Relaxed structures: Mn3Au on amorphous SiO2

The learned potential PET-MAD made the oxide and the electrode by melting and quenching. DFT then relaxed the atoms toward forces of 0.1 eV/Å.

A periodic stack of oxide and electrode (Au23Mn69O68Si34), relaxed in r2SCAN:
194
Lattice="10.5 0 0 0 10.5 0 0 0 26.2552" pbc="T T T"
Si 5.087 1.994 0.052
Si 1.942 8.215 0.147
O 6.223 8.615 0.215
O 1.469 6.664 0.273
O 3.676 2.697 0.363
Si 4.75 9.353 0.368
O 8.707 9.747 0.362
O 7.993 4.09 0.592
Si 2.467 3.468 1.102
Si 7.609 8.822 1.078
O 6.161 2.276 1.221
O 1.538 9.177 1.395
O 8.407 7.487 1.613
Si 7.504 3.002 1.764
O 1.499 2.474 1.923
O 4.407 9.499 1.935
O 8.607 1.849 2.139
O 3.09 4.545 2.155
O 7.076 9.551 2.411
Si 1.276 9.752 2.913
O 10.199 10.258 2.909
Si 5.572 9.663 3.003
O 7.102 3.671 3.203
Si 8.702 7.108 3.158
Si 9.28 1.036 3.405
O 2.058 0.577 3.496
Si 1.441 2.105 3.501
O 9.898 6.034 3.617
O 5.549 0.605 3.702
Si 3.222 4.514 3.78
O 1.859 8.527 3.828
O 7.32 6.605 3.851
O 5.324 8.444 4.007
O 10.409 2.038 4.051
O 4.711 4.099 4.219
O 9.325 8.216 4.244
O 2.243 3.289 4.292
O 2.901 6.015 4.336
O 8.12 0.655 4.512
Si 6.225 3.692 4.587
Si 2.41 7.457 4.924
Si 6.543 0.763 4.987
Si 10.032 6.936 5.044
O 6.296 2.294 5.434
Si 7.303 6.303 5.461
O 6.795 4.794 5.629
Si 5.248 8.533 5.609
O 0.992 7.096 5.712
O 3.638 8.131 5.832
O 5.967 10.015 5.954
O 8.835 6.434 6.055
O 6.258 7.365 6.175
Au 9.845 1.155 7.81
Au 2.157 1.491 7.755
Au 0.491 3.672 8.237
Au 3.773 9.837 8.308
Au 9.763 8.902 8.472
Au 3.946 3.425 8.569
Au 6.984 7.898 8.582
Au 0.363 6.383 8.989
Au 7.521 0.193 9.085
Au 8.231 3.012 9.463
Mn 1.008 0.041 9.566
Mn 4.637 7.754 9.799
Mn 5.609 1.885 9.854
Mn 2.152 4.731 9.984
Mn 4.468 5.483 10.083
Mn 2.571 7.115 10.246
Mn 3.278 1.128 10.272
Mn 8.795 7.343 10.295
Mn 9.899 1.242 10.445
Mn 5.231 10.076 10.431
Mn 1.677 2.446 10.492
Mn 2.6 9.294 10.53
Mn 10.415 4.126 10.713
Mn 6.224 3.949 10.799
Mn 8.573 5.282 10.847
Mn 6.508 6.59 10.905
Mn 0.4 8.372 11.003
Mn 6.873 8.78 11.044
Mn 9.173 9.731 11.085
Mn 3.894 3.477 11.248
Mn 7.119 1.242 11.479
Mn 0.519 6.24 11.693
Mn 1.035 0.149 11.945
Mn 4.856 1.459 11.91
Mn 4.524 7.901 11.938
Mn 3.024 5.882 11.976
Mn 0.174 2.463 12.247
Mn 8.338 3.054 12.255
Mn 1.74 4.12 12.275
Mn 3.422 10.126 12.333
Mn 5.174 5.466 12.399
Mn 8.79 7.352 12.546
Mn 7.435 5.232 12.704
Mn 2.066 7.961 12.73
Mn 9.208 0.898 12.778
Mn 2.532 1.801 12.785
Mn 5.687 9.912 12.804
Mn 5.952 3.218 12.941
Mn 7.891 9.575 12.896
Mn 9.85 4.84 13.113
Mn 10.362 9.266 13.27
Mn 6.42 7.525 13.352
Mn 3.779 3.631 13.574
Mn 7.095 1.354 13.831
Mn 1.784 5.7 14.002
Mn 3.945 6.585 14.135
Mn 10.48 7.043 14.149
Mn 4.577 1.133 14.234
Mn 2.312 10.125 14.233
Mn 0.568 0.992 14.35
Mn 1.193 3.334 14.325
Mn 4.3 8.793 14.29
Mn 9.43 2.673 14.373
Mn 7.614 3.752 14.64
Mn 5.681 5.24 14.632
Mn 8.166 6.056 14.633
Mn 8.339 8.433 14.837
Mn 8.791 0.207 14.985
Mn 1.931 8.038 15.021
Mn 6.386 9.796 14.983
Mn 2.659 1.835 15.329
Mn 5.456 3.017 15.325
Mn 10.144 4.93 15.385
Mn 3.194 4.212 15.467
Mn 6.385 7.328 15.598
Mn 0.08 9.164 15.567
Mn 4.52 0.068 16.031
Mn 9.559 7.106 16.214
Mn 0.053 1.002 16.293
Au 6.872 1.283 16.61
Au 1.924 6.025 16.74
Au 3.924 7.958 16.786
Au 2.138 10.125 16.936
Au 8.967 2.933 17.046
Au 7.488 5.293 16.984
Au 1.244 3.259 17.055
Au 4.768 5.329 17.146
Au 4.126 2.42 17.401
Au 8.84 9.669 17.413
Au 6.233 9.071 17.566
Au 10.044 5.373 18.086
Au 0.571 8.07 18.057
O 3.012 10.422 20.054
O 3.029 2.779 20.22
O 4.32 5.278 20.24
O 7.546 1.139 20.345
O 4.69 8.027 20.392
O 9.641 9.824 20.52
O 5.501 2.992 20.778
Si 4.209 9.552 20.787
O 5.303 0.269 20.852
Si 2.637 1.329 20.852
Si 4.096 3.807 20.937
O 1.03 1.284 21.005
Si 6.205 1.6 21.155
Si 4.604 6.585 21.205
Si 8.293 10.487 21.21
Si 0.068 0.157 21.621
O 7.231 9.441 21.871
O 5.909 6.126 22.136
O 3.326 6.643 22.223
O 9.231 0.78 22.333
O 3.401 1.33 22.317
O 3.653 9.282 22.294
O 3.562 4.102 22.463
O 6.749 1.843 22.679
O 0.867 9.74 22.675
Si 3.805 0.057 23.272
Si 3.269 5.462 23.345
Si 6.634 9.334 23.4
O 5.389 10.394 23.704
Si 5.981 6.335 23.795
O 5.972 7.945 23.816
O 1.853 5.508 24.131
Si 7.1 2.333 24.177
O 8.103 3.604 24.19
O 8.02 9.464 24.214
O 4.566 5.704 24.334
Si 1.123 9.992 24.256
O 2.633 0.115 24.408
O 7.214 5.849 24.769
O 10.364 0.328 24.862
O 5.679 2.614 24.923
O 7.888 1.302 25.148
O 1.131 8.611 25.058
Si 8.805 10.488 25.183
Si 8.315 4.739 25.341
O 9.856 5.337 25.327
Si 0.994 5.445 25.534
O 4.85 0.396 26.148
O 3.541 8.432 26.059
O 1.501 4.106 26.252

A periodic stack of oxide and electrode (Au23Mn69O68Si34), relaxed in r2SCAN:
194
Lattice="10.5 0 0 0 10.5 0 0 0 27.0056" pbc="T T T"
O 1.914 6.375 0.061
O 4.172 0.5 0.153
O 3.178 4.082 0.706
O 5.831 9.094 0.935
Si 7.223 8.3 1.088
O 0.067 8.075 1.168
Si 1.031 6.79 1.368
Si 4.776 10.219 1.407
O 8.367 9.371 1.46
O 0.176 5.439 1.66
O 2.21 1.849 2.032
O 3.522 9.404 2.035
O 0.085 0.111 2.067
Si 2.954 3.316 2.139
Si 9.83 9.18 2.118
O 7.055 7.146 2.247
O 5.493 0.837 2.339
O 10.415 2.828 2.52
O 1.975 7.273 2.609
Si 0.768 1.433 2.714
O 4.348 3.093 2.915
Si 0.393 4.354 2.852
O 4.498 7.092 2.959
Si 3.259 8.148 3.021
O 2.006 4.246 3.072
Si 5.987 7.487 3.412
Si 5.085 1.805 3.566
O 9.605 8.593 3.623
O 6.107 9.121 3.718
O 10.2 5.06 4.096
O 1.004 0.984 4.268
O 6.333 2.404 4.426
O 4.128 0.937 4.541
O 3.144 8.833 4.488
O 9.059 2.436 4.747
O 6.264 7.164 5.006
O 7.777 4.679 5.106
Si 7.582 3.037 5.196
Si 9.37 8.493 5.233
Si 6.375 8.809 5.326
Si 9.297 5.285 5.402
Si 3.707 10.099 5.353
O 9.37 6.905 5.69
O 7.916 9.131 5.706
Si 0.889 0.352 5.764
O 0.015 9.471 5.863
O 5.123 9.569 6.073
O 2.421 0.035 6.265
Si 9.545 2.635 6.337
O 9.963 4.234 6.512
O 0.164 1.52 6.685
O 7.924 2.586 6.781
Au 5.482 6.461 7.61
Au 3.659 4.709 8.506
Au 5.293 8.945 8.707
Au 3.052 7.37 8.94
Au 7.865 7.454 8.857
Au 1.954 2.631 9.146
Au 7.739 10.16 9.327
Au 9.201 4.93 9.477
Au 0.423 7.981 9.606
Au 6.386 5.069 9.751
Au 7.984 2.356 9.956
Au 1.38 5.275 10.157
Au 10.153 0.406 10.268
Au 2.505 0.303 10.416
Au 4.584 3.037 10.424
Au 5.296 0.453 10.615
Mn 0.152 2.962 10.953
Mn 3.979 8.699 11.021
Mn 6.38 8.578 11.09
Mn 4.053 5.629 11.195
Mn 8.08 6.6 11.281
Mn 8.974 8.572 11.292
Mn 2.585 7.264 11.597
Mn 2.309 3.115 11.741
Mn 7.655 4.216 11.885
Mn 0.849 9.177 11.935
Mn 9.823 4.66 12.004
Mn 10.437 6.853 11.968
Mn 7.533 0.128 12.075
Mn 6.405 2.25 12.178
Mn 5.981 6.242 12.155
Mn 9.15 2.107 12.345
Mn 1.072 1.093 12.457
Mn 4.588 4.196 12.75
Mn 3.659 1.597 12.758
Mn 2.084 5.106 12.751
Mn 3.068 9.876 12.854
Mn 9.605 10.248 12.899
Mn 4.729 8.143 12.981
Mn 7.256 8.295 13.02
Mn 5.599 10.426 13.291
Mn 0.614 3.227 13.42
Mn 8.265 6.066 13.459
Mn 1.721 7.555 13.594
Mn 9.747 8.046 13.674
Mn 6.598 4.13 13.786
Mn 3.836 6.247 13.783
Mn 0.282 5.702 13.977
Mn 7.452 1.845 14.053
Mn 8.955 3.701 14.227
Mn 5.06 2.229 14.274
Mn 2.956 3.502 14.261
Mn 1.155 9.72 14.272
Mn 9.914 1.407 14.409
Mn 6.052 6.589 14.392
Mn 7.819 10.092 14.507
Mn 1.845 1.453 14.568
Mn 3.228 8.498 15.049
Mn 5.775 8.795 15.007
Mn 3.744 0.166 15.077
Mn 4.887 4.58 15.298
Mn 2.214 5.865 15.268
Mn 8.031 7.747 15.314
Mn 0.893 3.861 15.527
Mn 9.755 9.694 15.618
Mn 5.951 0.648 15.701
Mn 7.401 5.26 15.702
Mn 9.551 5.939 15.677
Mn 0.781 7.851 15.878
Mn 6.96 3.011 16.064
Mn 4.458 6.798 16.203
Mn 8.373 1.222 16.34
Mn 1.64 10.016 16.419
Mn 2.459 2.179 16.47
Mn 4.555 2.485 16.456
Mn 0.159 1.462 16.569
Mn 9.175 3.719 16.69
Mn 7.463 9.581 16.818
Mn 6.63 7.055 16.943
Mn 5.065 9.126 16.961
Mn 2.652 7.744 17.082
Mn 9.285 7.789 17.118
Mn 5.769 4.933 17.282
Au 3.11 4.602 17.38
Mn 8.434 5.537 17.649
Mn 0.471 3.175 17.714
Au 0.664 5.887 17.658
Au 3.496 0.292 17.968
Au 6.271 1.158 18.122
Au 9.631 10.221 18.189
Au 4.699 7.09 18.743
Au 7.543 8.262 19.018
O 0.676 3.224 19.717
O 2.983 2.229 20.607
O 5.517 1.112 20.789
Si 1.394 2.164 20.824
O 6.59 5.816 20.828
O 0.858 0.645 20.875
O 9.063 4.369 20.896
Si 0.172 4.249 20.978
O 0.612 8.375 20.994
Si 4.431 2.277 21.293
O 5.058 3.742 21.295
O 0.771 5.718 21.349
Si 8.051 5.48 21.531
O 8.938 6.819 21.693
Si 0.047 7.097 21.836
Si 0.776 9.801 21.791
O 0.849 3.164 22.015
Si 5.801 4.967 22.027
Si 5.47 0.436 22.302
O 4.766 9.485 22.438
O 2.123 9.721 22.691
O 9.918 9.856 22.708
O 4.38 1.603 22.792
O 7.26 4.732 22.792
O 4.725 5.644 22.993
O 6.849 0.535 23.133
O 0.222 7.525 23.427
Si 3.478 9.244 23.433
O 3.403 7.691 23.871
Si 9.785 8.781 23.949
O 8.337 8.103 24.205
O 0.493 1.762 24.256
Si 4.419 6.511 24.332
Si 6.943 0.633 24.767
O 5.831 7.182 24.779
O 3.745 10.118 24.753
O 8.425 1.173 25.182
Si 7.082 8.097 25.235
O 10.212 9.741 25.209
Si 10.034 0.88 25.297
O 5.65 1.487 25.27
O 3.735 5.539 25.448
O 6.674 9.655 25.359
O 2.947 1.992 25.457
Si 1.387 2.412 25.511
Si 4.143 0.921 25.623
O 1.477 4.03 25.735
Si 2.582 5.001 26.486
O 0.364 1.583 26.562
O 7.554 7.573 26.689

A periodic stack of oxide and electrode (Au23Mn69O68Si34), relaxed in r2SCAN:
194
Lattice="10.5 0 0 0 10.5 0 0 0 27.421" pbc="T T T"
Si 0.911 9.499 0.155
O -0.001 2.064 0.374
Si 10.166 6.567 0.424
O 0.289 8.049 0.429
O 0.846 5.456 0.561
O 5.937 8.337 0.894
O 3.229 4.396 1.079
Si 3.345 2.76 1.171
O 0.902 10.388 1.512
O 9.031 6.553 1.563
Si 0.621 1.475 1.772
O 4.651 2.155 1.917
O 2.038 2.234 1.98
O 6.518 0.198 2.219
Si 6.22 9.073 2.289
Si 5.685 1.427 2.936
O 10.099 1.669 3.023
Si 8.634 7.073 3.031
O 7.498 8.268 2.973
O 4.729 8.979 2.972
O 6.537 2.62 3.631
O 8.087 5.771 3.821
O 10.067 7.424 3.771
O 2.493 0.072 4.11
Si 3.994 9.878 4.107
O 4.96 0.683 4.201
Si 9.79 2.111 4.574
O 9.825 3.749 4.575
O 3.928 4.681 4.937
Si 8.793 4.937 5.024
O 1.563 5.777 5.042
Si 0.322 6.853 5.111
O 8.293 1.779 5.228
Si 6.942 2.784 5.212
O 3.854 8.791 5.293
O 0.482 1.376 5.426
Si 2.01 0.811 5.52
O 7.542 4.206 5.737
O 2.995 2.084 5.761
O 1 8.173 5.751
O 9.641 6.027 5.896
Si 3.982 3.355 5.965
Si 2.911 5.558 5.957
O 5.515 2.757 6.056
Si 2.53 8.53 6.215
O 3.054 7.012 6.739
O 2.224 10.121 6.664
O 3.155 4.33 7.083
Au 7.703 4.722 8.882
Au 8.175 8.437 8.927
Au 6.202 10.289 8.868
Au 0.499 9.072 9.215
Au 9.246 2.251 9.297
Au 3.963 1.426 9.502
Au 1.262 1.296 9.592
Au 1.052 4.121 9.633
Au 9.956 6.419 9.731
Au 2.311 6.731 9.677
Au 3.983 4.319 9.801
Au 4.936 7.608 9.991
Au 6.627 2.275 10.076
Mn 8.199 0.014 10.694
Mn 7.496 6.62 10.746
Mn 2.463 9.744 10.943
Mn 6.154 4.887 11.032
Mn 8.96 4.327 11.126
Mn 4.908 10.136 11.083
Mn 6.791 8.974 11.279
Mn 9.314 8.472 11.368
Mn 0.06 10.388 11.545
Mn 0.981 7.92 11.558
Mn 0.171 2.648 11.655
Mn 4.728 2.29 11.934
Mn 2.75 3.506 11.922
Mn 3.465 5.985 11.941
Mn 8.758 1.787 11.958
Mn 0.931 5.023 12.117
Mn 2.096 1.298 12.22
Mn 3.605 8.256 12.263
Mn 5.588 6.755 12.351
Mn 7.034 3.25 12.466
Mn 9.73 6.324 12.518
Mn 6.422 0.739 12.584
Mn 3.931 0.23 12.821
Mn 7.59 5.454 12.802
Mn 7.768 7.729 12.884
Mn 8.356 10.067 13.127
Mn 5.118 4.655 13.21
Mn 1.644 9.447 13.173
Mn 9.395 3.985 13.3
Mn 1.734 6.981 13.359
Mn 5.656 8.912 13.45
Mn 0.028 0.792 13.464
Mn 10.093 8.54 13.715
Mn 1.007 2.994 13.836
Mn 2.749 4.854 13.819
Mn 3.566 2.602 13.857
Mn 5.842 2.425 14.177
Mn 8.352 1.944 14.254
Mn 4.069 6.794 14.394
Mn 0.571 5.198 14.549
Mn 3.317 9.04 14.53
Mn 2.232 0.953 14.686
Mn 9.061 6.316 14.678
Mn 6.445 6.461 14.708
Mn 7.32 4.243 14.815
Mn 4.723 0.452 14.889
Mn 6.922 0.316 15.033
Mn 7.67 8.424 14.986
Mn 1.314 7.594 15.349
Mn 9.305 10.243 15.289
Mn 4.67 4.314 15.379
Mn 9.49 3.717 15.6
Mn 0.033 1.667 15.731
Mn 1.059 9.801 15.662
Mn 2.024 3.179 15.804
Mn 5.493 8.82 15.787
Mn 9.616 8.104 16.101
Mn 4.138 2.211 16.172
Mn 6.502 2.51 16.299
Au 2.553 5.61 16.424
Mn 5.152 6.375 16.489
Mn 3.433 8.023 16.565
Mn 3.437 10.273 16.602
Mn 8.281 1.485 16.778
Mn 7.644 6.86 16.806
Mn 7.56 9.638 16.969
Mn 1.877 1.411 17.087
Au 10.281 5.726 17.144
Mn 5.752 0.354 17.162
Mn 10.172 2.759 17.525
Au 7.848 4.343 17.52
Mn 6.175 7.913 17.773
Au 10.107 10.426 17.797
Au 1.231 8.15 17.933
Au 5.007 4.079 17.992
Au 2.078 3.679 18.381
Au 3.991 1.55 18.752
Au 3.955 6.553 18.827
Au 4.172 9.294 18.865
O 7.44 1.323 20.065
O 9.847 2.568 20.324
O 10.021 10.39 20.607
Si 9.012 1.19 20.657
O 0.049 7.681 20.806
O 0.609 4.913 21.053
Si 10.27 3.574 21.528
Si 6.818 1.216 21.619
Si 10.284 9.102 21.601
O 5.89 10.37 21.625
Si 0.608 6.421 21.708
O 8.377 1.212 22.185
O 2.084 6.858 22.243
O 8.958 4.156 22.318
O 8.891 8.979 22.409
O 5.995 2.265 22.578
O 0.543 2.636 22.624
O 3.827 8.821 22.614
O 1.119 9.263 22.56
Si 5.185 9.645 22.916
O 10.109 6.382 22.991
Si 2.351 8.266 23.037
O 6.403 8.699 23.472
Si 9.338 5.092 23.596
Si 7.99 9.058 23.733
O 4.767 0.369 23.913
Si 5.347 1.897 24.042
Si 0.431 2.776 24.248
O 8.022 0.013 24.417
O 8.034 5.532 24.431
O 4.257 2.972 24.546
O 10.445 4.307 24.494
O 2.317 8.003 24.647
O 8.643 8.062 24.806
O 1.832 2.298 24.866
O 9.874 1.903 25.088
O 6.408 1.843 25.264
Si 8.178 6.714 25.537
Si 3.054 2.997 25.631
Si 7.279 0.573 25.737
O 4.572 8.272 25.921
O 2.542 4.483 26.008
Si 3.005 8.063 26.123
O 6.807 7.051 26.292
O 6.489 9.828 26.347
O 9.377 6.244 26.488
O 0.034 10.285 26.471
Si 9.839 1.243 26.558
Si 5.96 8.366 26.714
O 8.274 1.078 26.893
O 3.394 2.24 27.036
O 2.397 9.299 26.974
O 2.874 6.757 27.069
Si 2.366 5.274 27.417

A periodic stack of oxide and electrode (Au23Mn69O68Si34), relaxed in r2SCAN:
194
Lattice="10.5 0 0 0 10.5 0 0 0 26.4416" pbc="T T T"
Si 6.858 4.05 0.31
O 5.58 5.043 0.271
Si 4.042 5.476 0.563
O 10.146 2.894 0.674
O 2.17 2.073 0.812
O 8.222 4.801 0.751
O 8.269 9.658 1.141
O 0.227 5.405 1.305
O 6.648 2.845 1.378
Si 9.595 4.245 1.392
O 3.864 6.858 1.403
Si 2.869 8.135 1.393
O 3.397 4.322 1.49
Si 3.023 2.832 1.947
O 1.422 7.692 1.967
O 9.264 7.426 2.098
O 4.368 1.966 2.167
Si 0.203 6.699 2.287
O 3.483 9.308 2.317
Si 8.63 8.852 2.492
Si 5.848 2.362 2.694
O 9.323 4.012 2.984
O 2.069 2.963 3.248
O 7.239 8.788 3.318
O 9.755 9.522 3.446
O 6.692 1.197 3.49
O 6.486 6.273 3.746
O 5.629 3.545 3.8
O 0.224 6.115 3.812
O 10.44 1.433 3.934
Si 3.743 9.499 3.881
Si 6.334 7.839 4.236
O 4.169 0.505 4.309
Si 9.87 4.815 4.296
Si 1.072 2.498 4.417
O 4.845 8.418 4.367
Si 9.903 0.08 4.647
O 2.333 9.37 4.68
Si 7.114 1.049 5.079
O 0.348 3.787 5.083
O 8.608 5.276 5.206
Si 7.119 5.887 5.233
O 8.465 0.263 5.32
Si 5.828 3.416 5.409
O 1.931 1.639 5.479
O 7.201 2.569 5.646
O 7.002 7.461 5.719
Si 1.958 0.028 5.777
Si 4.484 0.902 5.875
O 0.368 10.173 5.923
O 5.991 0.298 6.005
O 4.599 2.528 6.023
O 6.077 4.895 6.004
O 3.323 0.1 6.729
Au 7.544 8.671 8.6
Au 9.995 0.137 8.724
Au 7.82 5.678 8.698
Au 4.261 6.301 8.654
Au 10.098 7.474 8.714
Au 4.678 9.031 8.772
Au 6.569 3.304 9.02
Au 9.388 3.147 9.25
Au 3.539 3.783 9.329
Au 4.772 1.196 9.411
Au 1.931 1.25 9.407
Au 7.395 0.678 9.738
Au 1.685 8.945 9.789
Au 1.808 5.984 9.969
Mn 6.021 7.244 10.213
Mn 9.81 5.439 10.526
Mn 1.19 3.467 10.636
Mn 8.274 7.253 10.724
Mn 9.224 9.26 10.775
Mn 3.792 7.783 10.895
Mn 9.66 1.29 11.103
Mn 7.584 4.62 11.205
Mn 3.675 9.958 11.218
Mn 5.289 3.209 11.258
Mn 4.912 5.479 11.386
Mn 0.127 7.558 11.418
Mn 3.384 2.106 11.472
Mn 6.358 8.857 11.637
Mn 1.043 0.388 11.739
Mn 7.319 2.367 11.946
Mn 9.627 3.434 11.863
Mn 7.93 10.477 12.178
Mn 5.532 0.405 12.253
Mn 6.644 6.434 12.324
Mn 0.9 5.017 12.371
Mn 2.779 6.647 12.363
Mn 1.276 2.459 12.51
Mn 3.238 4.138 12.508
Mn 9.069 5.883 12.527
Mn 8.457 8.129 12.9
Mn 2.014 9.06 12.868
Mn 3.188 0.679 13.143
Mn 4.399 8.696 13.099
Mn 10.158 9.608 13.131
Mn 6.162 4.29 13.171
Mn 9.527 1.464 13.429
Mn 4.766 2.393 13.532
Mn 0.541 7.202 13.471
Mn 8.336 3.836 13.681
Mn 4.612 6.145 13.717
Mn 6.985 1.772 13.994
Mn 6.419 8.047 13.986
Mn 1.124 0.599 14.252
Mn 0.133 3.324 14.318
Mn 2.102 5.233 14.338
Mn 7.91 10.091 14.395
Mn 2.399 2.929 14.489
Mn 7.621 6.027 14.483
Mn 2.695 7.455 14.492
Mn 5.397 10.441 14.542
Mn 10.009 5.483 14.583
Mn 4.362 4.226 14.846
Mn 9.238 7.972 15.021
Mn 3.095 9.728 15.024
Mn 0.898 8.874 15.118
Mn 3.534 1.411 15.509
Mn 8.621 2.09 15.491
Mn 6.727 3.927 15.517
Mn 9.752 10.394 15.511
Mn 4.682 8.176 15.586
Mn 5.866 6.118 15.857
Mn 5.475 2.054 15.985
Mn 8.935 4.184 16.022
Mn 0.78 6.678 16.042
Mn 7.075 8.594 15.984
Mn 1.257 4.488 16.212
Mn 3.464 5.982 16.157
Mn 6.904 0.422 16.378
Au 0.683 2.013 16.553
Mn 3.185 3.604 16.75
Mn 2.599 8.136 16.831
Mn 4.747 10.04 16.815
Mn 2.062 10.256 16.775
Au 8.465 6.619 17.044
Mn 5.166 4.548 17.274
Au 10.445 8.667 17.528
Au 7.297 2.723 17.753
Au 9.085 0.577 17.898
Au 4.951 7.462 17.985
Au 3.495 1.541 18.129
Au 2.028 5.927 18.271
Au 6.858 9.437 18.454
O 5.477 4.77 19.019
Si 2.899 2.76 20.035
O 1.706 4.006 20.203
Si 5.561 4.18 20.499
O 9.664 2.98 20.607
O 6.957 3.298 20.56
O 1.803 1.754 20.851
O 4.236 3.301 20.864
O 8.154 0.957 21.119
Si 0.734 2.982 21.078
O 9.66 9.094 21.072
Si 8.219 2.585 21.27
O 7.881 6.95 21.447
O 5.669 5.442 21.541
Si 9.014 10.37 21.931
Si 8.893 8.031 22.085
Si 6.689 6.335 22.402
O 0.618 3.148 22.671
O 8.1 2.934 22.844
O 8.118 9.313 22.827
O 10.058 0.63 22.913
O 9.815 7.281 23.184
O 6.088 7.635 23.155
O 1.562 5.343 23.449
O 7.348 5.403 23.532
Si 0.613 4.121 23.917
Si 8.049 4.042 24.015
O 2.726 7.597 23.977
O 4.448 9.574 24.162
O 9.585 4.411 24.382
Si 5.754 8.568 24.429
Si 10.341 0.217 24.463
O 0.49 9.242 24.459
Si 2.103 6.267 24.642
Si 10.259 7.808 24.665
Si 3.556 8.502 25.019
O 8.963 0.21 25.301
O 0.799 1.183 25.279
O 7.191 3.472 25.265
O 1.362 3.613 25.251
O 6.793 9.378 25.321
O 0.745 6.772 25.396
O 4.896 7.633 25.467
O 8.984 8.047 25.619
O 3.15 5.589 25.655
Si 8.241 9.445 25.983
Si 0.963 2.436 26.268
O 2.714 8.808 26.36
